Relaxed structures: Fm-3m LiI(100) on Fm-3m SrS(100)

1 cell of LiI(100) on 1 of SrS(100), with [01-1] along [011]; the film is strained by +0.9% and +0.9% in the plane and −0.4% along its normal. The learned potential PET-MAD placed the film on the substrate, for up to three pairs of terminations. DFT then relaxed up to 6 Å on each side of the interface, with the rest of the substrate held and the rest of the film rigid, and the same atoms of each slab alone.

The interface (7 I, 7 Li, 6 S and 6 Sr atoms), relaxed in r2SCAN+rVV10:
26
Lattice="4.2603 0 0 0 4.2603 0 0 0 50.4" pbc="T T F"
S 0.004 0.003 7.242
Sr 2.134 2.133 7.288
Sr 0.005 0.004 10.23
S 2.133 2.134 10.245
S 0 0 13.252
Sr 2.13 2.13 13.252
Sr 0 0 16.264
S 2.13 2.13 16.264
S 0.001 0 19.257
Sr 2.132 2.13 19.273
Sr 0.003 0.001 22.221
S 2.133 2.131 22.298
Li 2.131 2.143 24.862
I 0.009 4.248 25.431
I 2.138 2.117 28.336
Li 4.26 4.247 28.436
Li 2.136 2.119 31.318
I 0.006 4.25 31.318
I 2.136 2.119 34.292
Li 0.006 4.25 34.292
Li 2.136 2.119 37.266
I 0.006 4.25 37.266
I 2.138 2.117 40.169
Li 0.02 4.258 40.296
Li 2.142 2.122 42.957
I 0.011 4.246 43.212

The strained slab of Fm-3m LiI(100) alone (7 I and 7 Li atoms), relaxed in r2SCAN+rVV10:
14
Lattice="4.2603 0 0 0 4.2603 0 0 0 32" pbc="T T F"
I 0.01 4.248 7.07
Li 2.132 2.126 7.34
Li 0.011 4.256 9.985
I 2.138 2.117 10.124
Li 2.137 2.121 13.036
I 0.007 4.251 13.036
I 2.137 2.121 16.01
Li 0.007 4.251 16.01
Li 2.137 2.121 18.984
I 0.007 4.251 18.984
I 2.139 2.119 21.887
Li 0.021 4.259 22.014
Li 2.143 2.123 24.675
I 0.012 4.248 24.93
